Relaxed structures from a DFT study of these cases:
- a 2-atom Ru cluster on Si0.5Ge0.5(100)-(2×1), with one H on each dimer atom
- a single Ru adatom on Si0.5Ge0.5(100)-(2×1), with one H on each dimer atom
- a 3-atom Ru cluster on Si0.5Ge0.5(100)-(2×1), with one H on each dimer atom

They can include metastable forms and reference structures, such as a clean host or a free molecule. Learned potentials proposed many of the starting structures, and made any amorphous part.

A slab (Ge28H24RuSi28, net moment 2 μB), relaxed in r2SCAN+rVV10 with the first 32 atoms held:
81
Lattice="11.0667 0 0 0 11.0667 0 0 0 29.1" pbc="T T F"
H 3.598 0.842 2.015
H 9.121 0.841 2.006
H 4.704 1.916 2.021
H 10.257 1.954 2.036
H 0.807 3.582 2.037
H 6.372 3.599 2.017
H 1.93 4.685 2.029
H 7.483 4.721 2.046
H 9.133 6.326 2.044
H 3.584 6.371 2
H 4.724 7.488 2.036
H 10.237 7.505 2.044
H 0.831 9.102 2.049
H 6.342 9.119 2.042
H 1.928 10.234 2.017
H 7.467 10.225 2.018
Ge 2.767 0 2.959
Ge 8.3 0 2.959
Si 0 2.767 2.959
Ge 5.533 2.767 2.959
Ge 2.767 5.533 2.959
Si 8.3 5.533 2.959
Si 0 8.3 2.959
Si 5.533 8.3 2.959
Si 1.383 1.383 4.343
Ge 6.917 1.383 4.343
Si 4.15 4.15 4.343
Ge 9.683 4.15 4.343
Si 1.383 6.917 4.343
Si 6.917 6.917 4.343
Ge 4.15 9.683 4.343
Ge 9.683 9.683 4.343
Si 2.737 2.799 5.676
Si 0.037 5.533 5.7
Ge 5.534 5.535 5.728
Ge 2.753 8.278 5.747
Si 8.264 8.291 5.693
Si 5.533 11.059 5.711
Ge 0.003 0.038 5.758
Ge 8.329 2.743 5.793
Ge 4.114 1.381 7.011
Ge 9.661 6.898 7.018
Si 1.404 4.18 7.101
Si 6.934 4.162 7.066
Ge 6.859 9.635 7.141
Si 1.396 9.701 7.06
Si 9.731 1.399 7.201
Ge 4.169 6.928 7.227
Ge 5.541 2.78 8.385
Si 8.279 5.521 8.385
Ge 11.056 8.337 8.382
Si 2.761 11.047 8.376
Si 0.104 2.801 8.466
Ge 2.737 5.508 8.628
Ge 8.303 11.024 8.585
Si 5.532 8.302 8.665
Si 1.465 1.305 9.812
Ru 9.95 1.423 9.844
Ge 9.632 4.204 9.882
Si 6.991 6.84 9.86
Ge 1.282 6.983 9.949
Si 9.769 9.627 9.921
Si 4.077 9.77 9.86
Ge 6.833 1.436 9.963
Ge 4.216 4.08 9.966
Si 4.982 0.455 11.14
Si 6.029 5.111 11.142
Ge 8.797 7.788 11.145
Ge 2.253 8.877 11.145
Si 0.494 10.628 11.09
Ge 3.242 2.186 11.169
Ge 7.743 3.348 11.215
Si 10.522 6.037 11.158
H 5.332 0.039 12.53
H 5.673 5.533 12.53
H 0.186 10.995 12.506
H 2.824 2.537 12.607
H 10.872 5.655 12.558
H 8.364 8.146 12.576
H 2.646 8.544 12.596
H 8.146 2.999 12.659

A slab (Ge28H24RuSi28, net moment 2 μB), relaxed in r2SCAN+rVV10 with the first 32 atoms held:
81
Lattice="11.0667 0 0 0 11.0667 0 0 0 29.1" pbc="T T F"
H 3.598 0.842 2.015
H 9.121 0.841 2.006
H 4.704 1.916 2.021
H 10.257 1.954 2.036
H 0.807 3.582 2.037
H 6.372 3.599 2.017
H 1.93 4.685 2.029
H 7.483 4.721 2.046
H 9.133 6.326 2.044
H 3.584 6.371 2
H 4.724 7.488 2.036
H 10.237 7.505 2.044
H 0.831 9.102 2.049
H 6.342 9.119 2.042
H 1.928 10.234 2.017
H 7.467 10.225 2.018
Ge 2.767 0 2.959
Ge 8.3 0 2.959
Si 0 2.767 2.959
Ge 5.533 2.767 2.959
Ge 2.767 5.533 2.959
Si 8.3 5.533 2.959
Si 0 8.3 2.959
Si 5.533 8.3 2.959
Si 1.383 1.383 4.343
Ge 6.917 1.383 4.343
Si 4.15 4.15 4.343
Ge 9.683 4.15 4.343
Si 1.383 6.917 4.343
Si 6.917 6.917 4.343
Ge 4.15 9.683 4.343
Ge 9.683 9.683 4.343
Si 5.537 0.001 5.706
Si 2.726 2.804 5.681
Si 0.048 5.514 5.711
Ge 5.552 5.509 5.716
Ge 2.732 8.292 5.737
Si 8.278 8.289 5.681
Ge 0.004 0.04 5.773
Ge 8.326 2.749 5.8
Ge 4.119 1.392 6.997
Ge 9.671 6.9 7.002
Si 1.349 4.108 7.137
Si 6.951 4.176 7.102
Si 1.404 9.713 7.092
Ge 6.896 9.66 7.091
Si 9.716 1.402 7.235
Ge 4.085 6.835 7.166
Ge 5.536 2.774 8.388
Si 8.282 5.585 8.405
Si 5.458 8.255 8.436
Ge 11.053 8.322 8.389
Si 2.797 11.065 8.39
Si 0.03 2.756 8.602
Ge 2.702 5.454 8.634
Ge 8.335 11.044 8.639
Si 1.469 1.299 9.842
Ge 9.646 4.249 9.87
Si 7.013 6.92 9.889
Ge 1.315 6.992 9.946
Ru 6.691 9.428 9.89
Si 4.145 9.792 9.851
Ge 6.833 1.446 9.977
Ge 4.239 4.096 9.974
Si 9.787 9.602 9.956
Si 6.075 5.133 11.127
Ge 2.319 8.882 11.132
Si 0.539 10.593 11.096
Si 4.983 0.479 11.167
Ge 3.244 2.221 11.182
Ge 7.785 3.358 11.189
Si 10.593 6.021 11.17
Ge 8.861 7.756 11.214
H 5.71 5.505 12.527
H 0.204 11 12.493
H 5.312 0.085 12.57
H 2.789 2.584 12.607
H 8.191 3.026 12.636
H 10.945 5.605 12.56
H 2.69 8.523 12.582
H 8.469 8.126 12.654

A slab (Ge28H24RuSi28, net moment 2 μB), relaxed in r2SCAN+rVV10 with the first 32 atoms held:
81
Lattice="11.0667 0 0 0 11.0667 0 0 0 29.1" pbc="T T F"
H 3.598 0.842 2.015
H 9.121 0.841 2.006
H 4.704 1.916 2.021
H 10.257 1.954 2.036
H 0.807 3.582 2.037
H 6.372 3.599 2.017
H 1.93 4.685 2.029
H 7.483 4.721 2.046
H 9.133 6.326 2.044
H 3.584 6.371 2
H 4.724 7.488 2.036
H 10.237 7.505 2.044
H 0.831 9.102 2.049
H 6.342 9.119 2.042
H 1.928 10.234 2.017
H 7.467 10.225 2.018
Ge 2.767 0 2.959
Ge 8.3 0 2.959
Si 0 2.767 2.959
Ge 5.533 2.767 2.959
Ge 2.767 5.533 2.959
Si 8.3 5.533 2.959
Si 0 8.3 2.959
Si 5.533 8.3 2.959
Si 1.383 1.383 4.343
Ge 6.917 1.383 4.343
Si 4.15 4.15 4.343
Ge 9.683 4.15 4.343
Si 1.383 6.917 4.343
Si 6.917 6.917 4.343
Ge 4.15 9.683 4.343
Ge 9.683 9.683 4.343
Si 5.515 0.019 5.711
Si 2.713 2.819 5.68
Si 0.038 5.524 5.716
Ge 5.552 5.522 5.718
Ge 2.763 8.27 5.749
Si 8.259 8.3 5.677
Ge 0.009 0.024 5.752
Ge 8.334 2.734 5.787
Ge 4.096 1.404 7.009
Ge 9.647 6.906 7.02
Si 1.359 4.138 7.149
Si 6.942 4.155 7.071
Si 1.394 9.687 7.064
Ge 6.875 9.681 7.085
Si 9.749 1.394 7.208
Ge 4.187 6.897 7.221
Si 2.729 0.008 8.361
Ge 5.518 2.802 8.378
Si 8.288 5.51 8.396
Ge 11.056 8.324 8.396
Ge 8.312 0.093 8.601
Si 0.039 2.751 8.588
Ge 2.745 5.494 8.622
Si 5.45 8.361 8.624
Ru 7.585 8.938 9.486
Si 1.442 1.292 9.841
Si 4.016 9.79 9.836
Ge 6.81 1.472 9.945
Ge 9.636 4.193 9.865
Ge 1.311 6.984 9.931
Ge 4.218 4.082 9.978
Si 7.032 6.731 9.968
Si 9.829 9.563 10.025
Si 4.984 0.446 11.101
Ge 3.253 2.172 11.149
Si 10.591 5.977 11.129
Si 0.504 10.628 11.136
Ge 7.771 3.316 11.206
Si 6.038 5.042 11.209
Ge 2.236 8.89 11.158
Ge 8.912 7.677 11.332
H 5.342 0.028 12.488
H 10.952 5.568 12.518
H 0.172 11.061 12.525
H 2.83 2.508 12.588
H 8.199 2.936 12.632
H 5.67 5.436 12.599
H 2.668 8.54 12.591
H 8.533 8.008 12.779

A slab (Ge28H24RuSi28, net moment 2 μB), relaxed in r2SCAN+rVV10 with the first 32 atoms held:
81
Lattice="11.0667 0 0 0 11.0667 0 0 0 29.1" pbc="T T F"
H 3.598 0.842 2.015
H 9.121 0.841 2.006
H 4.704 1.916 2.021
H 10.257 1.954 2.036
H 0.807 3.582 2.037
H 6.372 3.599 2.017
H 1.93 4.685 2.029
H 7.483 4.721 2.046
H 9.133 6.326 2.044
H 3.584 6.371 2
H 4.724 7.488 2.036
H 10.237 7.505 2.044
H 0.831 9.102 2.049
H 6.342 9.119 2.042
H 1.928 10.234 2.017
H 7.467 10.225 2.018
Ge 2.767 0 2.959
Ge 8.3 0 2.959
Si 0 2.767 2.959
Ge 5.533 2.767 2.959
Ge 2.767 5.533 2.959
Si 8.3 5.533 2.959
Si 0 8.3 2.959
Si 5.533 8.3 2.959
Si 1.383 1.383 4.343
Ge 6.917 1.383 4.343
Si 4.15 4.15 4.343
Ge 9.683 4.15 4.343
Si 1.383 6.917 4.343
Si 6.917 6.917 4.343
Ge 4.15 9.683 4.343
Ge 9.683 9.683 4.343
Si 2.731 2.805 5.675
Si 0.04 5.531 5.696
Ge 5.535 5.534 5.727
Ge 2.754 8.278 5.747
Si 8.264 8.291 5.69
Si 5.533 11.059 5.706
Ge 0.006 0.035 5.755
Ge 8.332 2.74 5.795
Ge 4.115 1.384 7.003
Ge 9.663 6.898 7.013
Si 1.394 4.176 7.108
Si 6.935 4.162 7.067
Ge 6.853 9.632 7.134
Si 1.398 9.702 7.064
Si 9.732 1.386 7.205
Ge 4.164 6.923 7.229
Ge 5.539 2.781 8.38
Si 8.287 5.519 8.383
Ge 11.05 8.34 8.379
Si 2.768 11.053 8.372
Si 0.106 2.787 8.482
Ge 2.733 5.508 8.633
Ge 8.292 11.017 8.572
Si 5.529 8.298 8.663
Si 1.491 1.335 9.802
Ru 9.978 1.365 9.886
Ge 9.647 4.204 9.886
Si 7 6.838 9.857
Ge 1.278 6.996 9.947
Si 9.755 9.63 9.911
Si 4.078 9.776 9.857
Ge 6.834 1.434 9.952
Ge 4.225 4.082 9.966
Si 4.992 0.455 11.136
Si 6.046 5.103 11.132
Ge 8.797 7.794 11.144
Ge 2.23 8.911 11.126
Si 0.47 10.668 11.069
Ge 3.26 2.19 11.176
Ge 7.758 3.336 11.204
Si 10.524 6.047 11.158
H 5.346 0.037 12.524
H 5.701 5.516 12.525
H 0.192 11.005 12.5
H 2.836 2.535 12.612
H 10.871 5.669 12.559
H 8.36 8.15 12.574
H 2.601 8.602 12.588
H 8.148 2.986 12.651

A slab (Ge28H24RuSi28, net moment 1 μB), relaxed in PBEsol with the first 32 atoms held:
81
Lattice="11.0667 0 0 0 11.0667 0 0 0 29.1" pbc="T T F"
H 3.598 0.842 2.015
H 9.121 0.841 2.006
H 4.704 1.916 2.021
H 10.257 1.954 2.036
H 0.807 3.582 2.037
H 6.372 3.599 2.017
H 1.93 4.685 2.029
H 7.483 4.721 2.046
H 9.133 6.326 2.044
H 3.584 6.371 2
H 4.724 7.488 2.036
H 10.237 7.505 2.044
H 0.831 9.102 2.049
H 6.342 9.119 2.042
H 1.928 10.234 2.017
H 7.467 10.225 2.018
Ge 2.767 0 2.959
Ge 8.3 0 2.959
Si 0 2.767 2.959
Ge 5.533 2.767 2.959
Ge 2.767 5.533 2.959
Si 8.3 5.533 2.959
Si 0 8.3 2.959
Si 5.533 8.3 2.959
Si 1.383 1.383 4.343
Ge 6.917 1.383 4.343
Si 4.15 4.15 4.343
Ge 9.683 4.15 4.343
Si 1.383 6.917 4.343
Si 6.917 6.917 4.343
Ge 4.15 9.683 4.343
Ge 9.683 9.683 4.343
Si 5.521 0.003 5.694
Si 2.729 2.804 5.669
Si 0.035 5.537 5.68
Ge 5.545 5.522 5.742
Si 8.267 8.287 5.683
Ge 11.061 0.053 5.77
Ge 8.373 2.703 5.836
Ge 2.748 8.282 5.761
Ge 4.111 1.388 7.002
Ge 9.661 6.891 7.005
Si 6.951 4.141 7.083
Si 1.383 4.181 7.073
Ge 6.816 9.609 7.096
Si 1.39 9.713 7.078
Ge 4.161 6.913 7.237
Si 9.756 1.358 7.292
Ge 5.536 2.765 8.398
Si 8.294 5.522 8.39
Ge 11.033 8.335 8.377
Si 2.772 11.065 8.381
Si 0.157 2.893 8.581
Ge 8.161 10.967 8.62
Ge 2.719 5.493 8.657
Si 5.521 8.294 8.69
Ru 10.067 1.14 9.644
Si 1.495 1.379 9.779
Ge 9.673 4.236 9.908
Si 7.014 6.84 9.868
Si 9.715 9.633 9.869
Si 4.061 9.788 9.871
Ge 6.788 1.4 10.003
Ge 4.22 4.058 9.992
Ge 1.262 7.013 9.958
Si 6.09 5.065 11.127
Ge 2.146 8.999 11.099
Si 0.384 10.748 11.09
Si 4.941 0.449 11.2
Ge 3.228 2.172 11.234
Ge 7.801 3.295 11.194
Si 10.513 6.088 11.203
Ge 8.797 7.819 11.177
H 5.76 5.471 12.539
H 5.294 -0.001 12.592
H 10.877 5.712 12.614
H 8.335 8.187 12.608
H 2.491 8.717 12.586
H 0.196 10.951 12.571
H 2.81 2.555 12.674
H 8.182 2.974 12.66

A slab (Ge28H24RuSi28, net moment 2 μB), relaxed in rev-vdW-DF2 with the first 32 atoms held:
81
Lattice="11.0667 0 0 0 11.0667 0 0 0 29.1" pbc="T T F"
H 3.598 0.842 2.015
H 9.121 0.841 2.006
H 4.704 1.916 2.021
H 10.257 1.954 2.036
H 0.807 3.582 2.037
H 6.372 3.599 2.017
H 1.93 4.685 2.029
H 7.483 4.721 2.046
H 9.133 6.326 2.044
H 3.584 6.371 2
H 4.724 7.488 2.036
H 10.237 7.505 2.044
H 0.831 9.102 2.049
H 6.342 9.119 2.042
H 1.928 10.234 2.017
H 7.467 10.225 2.018
Ge 2.767 0 2.959
Ge 8.3 0 2.959
Si 0 2.767 2.959
Ge 5.533 2.767 2.959
Ge 2.767 5.533 2.959
Si 8.3 5.533 2.959
Si 0 8.3 2.959
Si 5.533 8.3 2.959
Si 1.383 1.383 4.343
Ge 6.917 1.383 4.343
Si 4.15 4.15 4.343
Ge 9.683 4.15 4.343
Si 1.383 6.917 4.343
Si 6.917 6.917 4.343
Ge 4.15 9.683 4.343
Ge 9.683 9.683 4.343
Si 2.739 2.796 5.68
Si 0.03 5.544 5.705
Si 8.263 8.283 5.709
Si 5.527 11.065 5.729
Ge 0.001 0.048 5.79
Ge 8.349 2.732 5.837
Ge 5.542 5.524 5.75
Ge 2.745 8.279 5.773
Ge 4.11 1.383 7.056
Si 1.401 4.186 7.092
Si 6.941 4.158 7.119
Ge 9.653 6.89 7.067
Si 1.396 9.707 7.111
Ge 6.812 9.595 7.164
Si 9.698 1.345 7.282
Ge 4.153 6.907 7.269
Ge 11.05 8.34 8.447
Si 2.761 11.048 8.44
Si 0.166 2.827 8.515
Ge 5.544 2.779 8.458
Si 8.284 5.505 8.462
Ge 8.262 10.981 8.615
Ge 2.712 5.487 8.696
Si 5.506 8.278 8.733
Ru 9.976 1.445 9.788
Si 1.468 1.314 9.886
Si 6.99 6.838 9.93
Si 4.072 9.768 9.932
Ge 9.63 4.168 9.989
Ge 1.261 6.979 10.043
Si 9.761 9.647 9.986
Ge 6.852 1.433 10.054
Ge 4.206 4.069 10.063
Si 5 0.426 11.237
Si 6.009 5.138 11.239
Ge 8.783 7.81 11.241
Ge 2.235 8.896 11.239
Si 0.467 10.668 11.168
Ge 3.246 2.159 11.292
Si 10.502 6.033 11.271
Ge 7.725 3.363 11.351
H 5.641 5.589 12.625
H 0.168 11.037 12.593
H 5.353 11.041 12.627
H 2.813 2.513 12.742
H 10.868 5.667 12.683
H 8.318 8.181 12.678
H 2.638 8.574 12.708
H 8.121 3.01 12.813

A slab (Ge28H24Ru2Si28), relaxed in r2SCAN+rVV10 with the first 32 atoms held:
82
Lattice="11.0667 0 0 0 11.0667 0 0 0 29.1" pbc="T T F"
H 3.598 0.842 2.015
H 9.121 0.841 2.006
H 4.704 1.916 2.021
H 10.257 1.954 2.036
H 0.807 3.582 2.037
H 6.372 3.599 2.017
H 1.93 4.685 2.029
H 7.483 4.721 2.046
H 9.133 6.326 2.044
H 3.584 6.371 2
H 4.724 7.488 2.036
H 10.237 7.505 2.044
H 0.831 9.102 2.049
H 6.342 9.119 2.042
H 1.928 10.234 2.017
H 7.467 10.225 2.018
Ge 2.767 0 2.959
Ge 8.3 0 2.959
Si 0 2.767 2.959
Ge 5.533 2.767 2.959
Ge 2.767 5.533 2.959
Si 8.3 5.533 2.959
Si 0 8.3 2.959
Si 5.533 8.3 2.959
Si 1.383 1.383 4.343
Ge 6.917 1.383 4.343
Si 4.15 4.15 4.343
Ge 9.683 4.15 4.343
Si 1.383 6.917 4.343
Si 6.917 6.917 4.343
Ge 4.15 9.683 4.343
Ge 9.683 9.683 4.343
Si 5.537 0.02 5.689
Si 2.738 2.783 5.703
Si 0.055 5.511 5.717
Ge 5.538 5.511 5.71
Ge 2.688 8.314 5.722
Si 8.319 8.281 5.656
Ge 11.054 0.045 5.788
Ge 8.316 2.752 5.819
Ge 9.707 6.926 7.018
Ge 7.023 9.755 7.005
Ge 4.139 1.37 7.053
Si 1.297 4.045 7.146
Si 6.959 4.222 7.113
Ge 3.936 6.746 7.115
Si 1.401 9.73 7.114
Si 9.662 1.357 7.277
Si 5.526 8.243 7.95
Ge 5.572 2.807 8.399
Si 8.299 5.639 8.414
Ge 11.052 8.367 8.44
Si 2.868 10.963 8.445
Si 11.058 2.701 8.638
Ge 2.592 5.428 8.662
Ge 8.409 0.066 8.922
Ru 6.58 9.459 9.483
Ru 4.813 7.053 9.734
Si 1.513 1.244 9.843
Si 7.108 7.152 9.825
Ge 9.632 4.292 9.882
Si 4.244 9.603 9.91
Ge 4.238 4.122 9.958
Ge 1.298 7.015 9.996
Ge 6.851 1.598 10.093
Si 9.88 9.618 10.115
Si 5.039 0.445 11.17
Ge 3.276 2.185 11.169
Ge 7.673 3.643 11.22
Si 5.876 5.363 11.213
Si 10.597 6.022 11.222
Ge 2.4 8.827 11.244
Si 0.662 10.572 11.196
Ge 8.901 7.765 11.323
H 5.375 0.139 12.593
H 2.82 2.541 12.596
H 10.986 5.54 12.579
H 0.362 11.02 12.59
H 8.06 3.407 12.695
H 5.53 5.43 12.666
H 2.714 8.4 12.688
H 8.5 8.129 12.761

A slab (Ge28H24Ru2Si28), relaxed in PBEsol with the first 32 atoms held:
82
Lattice="11.0667 0 0 0 11.0667 0 0 0 29.1" pbc="T T F"
H 3.598 0.842 2.015
H 9.121 0.841 2.006
H 4.704 1.916 2.021
H 10.257 1.954 2.036
H 0.807 3.582 2.037
H 6.372 3.599 2.017
H 1.93 4.685 2.029
H 7.483 4.721 2.046
H 9.133 6.326 2.044
H 3.584 6.371 2
H 4.724 7.488 2.036
H 10.237 7.505 2.044
H 0.831 9.102 2.049
H 6.342 9.119 2.042
H 1.928 10.234 2.017
H 7.467 10.225 2.018
Ge 2.767 0 2.959
Ge 8.3 0 2.959
Si 0 2.767 2.959
Ge 5.533 2.767 2.959
Ge 2.767 5.533 2.959
Si 8.3 5.533 2.959
Si 0 8.3 2.959
Si 5.533 8.3 2.959
Si 1.383 1.383 4.343
Ge 6.917 1.383 4.343
Si 4.15 4.15 4.343
Ge 9.683 4.15 4.343
Si 1.383 6.917 4.343
Si 6.917 6.917 4.343
Ge 4.15 9.683 4.343
Ge 9.683 9.683 4.343
Si 5.536 0.02 5.689
Si 2.737 2.784 5.701
Si 0.058 5.51 5.715
Ge 5.537 5.514 5.713
Ge 2.691 8.309 5.731
Si 8.318 8.28 5.654
Ge 11.05 0.047 5.787
Ge 8.316 2.752 5.824
Ge 9.707 6.925 7.016
Ge 7.081 9.813 7.006
Ge 4.134 1.368 7.053
Si 1.289 4.037 7.141
Si 6.961 4.228 7.115
Ge 3.913 6.716 7.131
Si 1.393 9.729 7.112
Si 9.654 1.346 7.282
Si 5.553 8.252 7.863
Ge 5.577 2.807 8.395
Si 8.295 5.647 8.417
Ge 11.047 8.367 8.447
Si 2.862 10.953 8.437
Si 11.054 2.693 8.635
Ge 2.568 5.4 8.696
Ge 8.419 0.081 8.969
Ru 6.566 9.485 9.451
Ru 4.801 7.082 9.656
Si 1.515 1.234 9.833
Si 7.112 7.188 9.797
Si 4.228 9.55 9.847
Ge 9.632 4.295 9.876
Ge 4.247 4.115 9.968
Ge 1.294 7.018 10.015
Ge 6.862 1.623 10.105
Si 9.878 9.604 10.135
Si 5.077 0.38 11.114
Ge 3.314 2.127 11.151
Ge 7.649 3.703 11.216
Si 5.861 5.428 11.176
Si 10.581 6.023 11.229
Ge 2.417 8.828 11.246
Si 0.675 10.564 11.192
Ge 8.883 7.757 11.334
H 5.39 0.075 12.556
H 2.87 2.447 12.605
H 5.522 5.5 12.644
H 10.963 5.529 12.598
H 0.389 11.018 12.6
H 8.031 3.489 12.709
H 2.746 8.411 12.701
H 8.477 8.119 12.782

A slab (Ge28H24Ru2Si28), relaxed in rev-vdW-DF2 with the first 32 atoms held:
82
Lattice="11.0667 0 0 0 11.0667 0 0 0 29.1" pbc="T T F"
H 3.598 0.842 2.015
H 9.121 0.841 2.006
H 4.704 1.916 2.021
H 10.257 1.954 2.036
H 0.807 3.582 2.037
H 6.372 3.599 2.017
H 1.93 4.685 2.029
H 7.483 4.721 2.046
H 9.133 6.326 2.044
H 3.584 6.371 2
H 4.724 7.488 2.036
H 10.237 7.505 2.044
H 0.831 9.102 2.049
H 6.342 9.119 2.042
H 1.928 10.234 2.017
H 7.467 10.225 2.018
Ge 2.767 0 2.959
Ge 8.3 0 2.959
Si 0 2.767 2.959
Ge 5.533 2.767 2.959
Ge 2.767 5.533 2.959
Si 8.3 5.533 2.959
Si 0 8.3 2.959
Si 5.533 8.3 2.959
Si 1.383 1.383 4.343
Ge 6.917 1.383 4.343
Si 4.15 4.15 4.343
Ge 9.683 4.15 4.343
Si 1.383 6.917 4.343
Si 6.917 6.917 4.343
Ge 4.15 9.683 4.343
Ge 9.683 9.683 4.343
Si 5.534 0.022 5.711
Si 2.737 2.782 5.718
Si 0.06 5.511 5.734
Ge 5.545 5.506 5.732
Ge 2.677 8.32 5.748
Si 8.32 8.271 5.67
Ge 11.057 0.047 5.816
Ge 8.314 2.756 5.854
Ge 7.062 9.786 7.031
Ge 4.136 1.371 7.1
Ge 3.915 6.725 7.15
Ge 9.713 6.925 7.059
Si 1.288 4.035 7.168
Si 6.963 4.232 7.17
Si 1.401 9.736 7.17
Si 9.66 1.353 7.323
Si 5.536 8.238 7.951
Ge 5.58 2.809 8.473
Si 8.302 5.649 8.482
Ge 11.049 8.374 8.517
Si 2.871 10.957 8.514
Si 11.06 2.696 8.684
Ge 2.572 5.407 8.729
Ge 8.425 0.078 9.015
Ru 6.574 9.482 9.508
Ru 4.827 7.067 9.783
Si 1.513 1.246 9.91
Si 7.135 7.186 9.892
Ge 4.244 4.14 10.05
Ge 9.64 4.292 9.961
Si 4.239 9.59 9.979
Ge 1.313 7.022 10.095
Ge 6.856 1.607 10.208
Si 9.877 9.611 10.224
Si 5.044 0.42 11.267
Ge 3.272 2.179 11.277
Ge 7.664 3.686 11.344
Si 5.864 5.427 11.324
Si 10.62 6.003 11.336
Si 0.653 10.597 11.297
Ge 2.412 8.849 11.369
Ge 8.907 7.747 11.453
H 0.345 0.009 12.69
H 5.382 0.094 12.697
H 2.782 2.539 12.713
H 11.024 5.489 12.69
H 8.078 3.453 12.833
H 5.5 5.487 12.785
H 2.739 8.412 12.826
H 8.484 8.126 12.899

A slab (Ge28H24Ru3Si28), relaxed in r2SCAN+rVV10 with the first 32 atoms held:
83
Lattice="11.0667 0 0 0 11.0667 0 0 0 29.1" pbc="T T F"
H 3.598 0.842 2.015
H 9.121 0.841 2.006
H 4.704 1.916 2.021
H 10.257 1.954 2.036
H 0.807 3.582 2.037
H 6.372 3.599 2.017
H 1.93 4.685 2.029
H 7.483 4.721 2.046
H 9.133 6.326 2.044
H 3.584 6.371 2
H 4.724 7.488 2.036
H 10.237 7.505 2.044
H 0.831 9.102 2.049
H 6.342 9.119 2.042
H 1.928 10.234 2.017
H 7.467 10.225 2.018
Ge 2.767 0 2.959
Ge 8.3 0 2.959
Si 0 2.767 2.959
Ge 5.533 2.767 2.959
Ge 2.767 5.533 2.959
Si 8.3 5.533 2.959
Si 0 8.3 2.959
Si 5.533 8.3 2.959
Si 1.383 1.383 4.343
Ge 6.917 1.383 4.343
Si 4.15 4.15 4.343
Ge 9.683 4.15 4.343
Si 1.383 6.917 4.343
Si 6.917 6.917 4.343
Ge 4.15 9.683 4.343
Ge 9.683 9.683 4.343
Si 2.718 2.818 5.672
Si 0.05 5.505 5.725
Ge 5.553 5.506 5.702
Ge 2.733 8.286 5.739
Si 8.28 8.284 5.678
Si 5.547 11.063 5.696
Ge 11.065 0.036 5.772
Ge 8.336 2.754 5.812
Ge 4.13 1.419 6.971
Ge 9.668 6.892 7.028
Si 6.967 4.215 7.106
Ge 4.124 6.847 7.142
Si 1.387 9.695 7.097
Ge 6.933 9.684 7.089
Si 9.714 1.386 7.247
Si 1.369 4.112 7.168
Si 2.716 0.1 8.341
Ge 5.582 2.774 8.358
Ge 0.017 8.268 8.43
Si 5.459 8.333 8.414
Si 8.222 5.656 8.484
Si 0.019 2.752 8.613
Ge 8.401 10.95 8.637
Ge 2.763 5.454 8.65
Si 3.916 9.625 9.57
Si 6.994 7.264 9.831
Si 1.437 1.282 9.906
Ge 6.851 1.334 9.862
Ge 9.586 4.225 9.898
Ge 4.307 4.051 9.983
Ge 1.38 6.975 9.999
Si 9.834 9.501 10.004
Si 5.003 0.304 10.938
Ru 7.813 9.061 11.04
Si 0.649 10.465 11.147
Ge 3.337 2.106 11.159
Ge 7.83 3.103 11.22
Si 6.168 4.871 11.295
Si 10.782 5.781 11.278
Ge 2.48 8.755 11.315
Ru 5.032 9.205 11.656
Ge 8.892 7.189 11.843
Ru 6.537 6.898 12.067
H 6.531 9.77 12.187
H 0.217 5.152 12.535
H 0.278 10.932 12.518
H 2.99 2.427 12.623
H 8.325 2.705 12.618
H 5.551 5.583 12.715
H 5.247 8.023 12.891
H 4.448 9.987 12.886

A slab (Ge28H24Ru3Si28), relaxed in r2SCAN+rVV10 with the first 32 atoms held:
83
Lattice="11.0667 0 0 0 11.0667 0 0 0 29.1" pbc="T T F"
H 3.598 0.842 2.015
H 9.121 0.841 2.006
H 4.704 1.916 2.021
H 10.257 1.954 2.036
H 0.807 3.582 2.037
H 6.372 3.599 2.017
H 1.93 4.685 2.029
H 7.483 4.721 2.046
H 9.133 6.326 2.044
H 3.584 6.371 2
H 4.724 7.488 2.036
H 10.237 7.505 2.044
H 0.831 9.102 2.049
H 6.342 9.119 2.042
H 1.928 10.234 2.017
H 7.467 10.225 2.018
Ge 2.767 0 2.959
Ge 8.3 0 2.959
Si 0 2.767 2.959
Ge 5.533 2.767 2.959
Ge 2.767 5.533 2.959
Si 8.3 5.533 2.959
Si 0 8.3 2.959
Si 5.533 8.3 2.959
Si 1.383 1.383 4.343
Ge 6.917 1.383 4.343
Si 4.15 4.15 4.343
Ge 9.683 4.15 4.343
Si 1.383 6.917 4.343
Si 6.917 6.917 4.343
Ge 4.15 9.683 4.343
Ge 9.683 9.683 4.343
Si 5.521 0.004 5.696
Si 2.757 2.792 5.686
Si 0.045 5.514 5.681
Ge 5.528 5.533 5.745
Ge 2.757 8.283 5.747
Si 8.283 8.255 5.681
Ge 11.056 0.05 5.756
Ge 8.33 2.768 5.817
Ge 9.65 6.832 7.022
Ge 6.793 9.557 7.045
Si 1.406 9.727 7.047
Ge 4.17 1.414 7.059
Si 1.376 4.142 7.073
Si 6.937 4.19 7.117
Si 9.718 1.39 7.24
Ge 4.13 6.907 7.253
Ge 0.048 8.261 8.308
Si 2.746 0.035 8.376
Ge 8.116 11.042 8.449
Ge 5.617 2.794 8.492
Si 8.258 5.534 8.484
Si 0.052 2.93 8.608
Ge 2.664 5.491 8.651
Si 5.477 8.325 8.677
Si 9.602 9.499 9.582
Ru 10.329 0.747 9.7
Si 1.509 1.491 9.768
Si 7.026 6.977 9.893
Si 3.987 9.796 9.88
Ge 4.204 4.095 9.979
Ge 9.578 4.188 10.012
Ge 1.201 6.982 10.008
Ge 6.891 1.364 10.066
Si 4.97 0.423 11.181
Ge 3.272 2.186 11.241
Si 5.855 5.373 11.191
Si 10.396 6.112 11.245
Ge 2.123 8.934 11.167
Ru 8.874 2.018 11.281
Ge 8.693 7.898 11.462
Si 0.378 10.689 11.499
Ru 9.158 10.327 11.653
Ge 7.488 3.697 11.873
H 8.935 0.816 12.538
H 5.303 5.948 12.455
H 10.88 5.713 12.601
H 2.608 8.549 12.579
H 5.282 11.043 12.57
H 0.981 0.271 12.706
H 2.823 2.562 12.659
H 10.051 9.661 12.776
